Relaxed structures from a DFT study of Nb7P4 (C2/m)

They can include metastable forms and reference structures, such as a clean host or a free molecule. Learned potentials proposed many of the starting structures, and made any amorphous part.

A crystal (Nb7P4), relaxed in rev-vdW-DF2:
{"group": "C2/m", "cell": {"a": 15.005, "b": 3.44, "c": 13.88, "beta": 104.81}, "sites": [["Nb", "2b", 0, 0.5, 0], ["Nb", "2c", 0, 0, 0.5], ["Nb", "4i", 0.0033, 0, 0.1651], ["Nb", "4i", 0.0682, 0.5, 0.6726], ["Nb", "4i", 0.1625, 0.5, 0.4723], ["Nb", "4i", 0.1754, 0, 0.0411], ["Nb", "4i", 0.1949, 0, 0.8119], ["Nb", "4i", 0.21, 0, 0.3002], ["P", "4i", 0.0642, 0, 0.3493], ["P", "4i", 0.1265, 0.5, 0.8987], ["P", "4i", 0.1305, 0.5, 0.1646], ["P", "4i", 0.1736, 0, 0.6121]]}
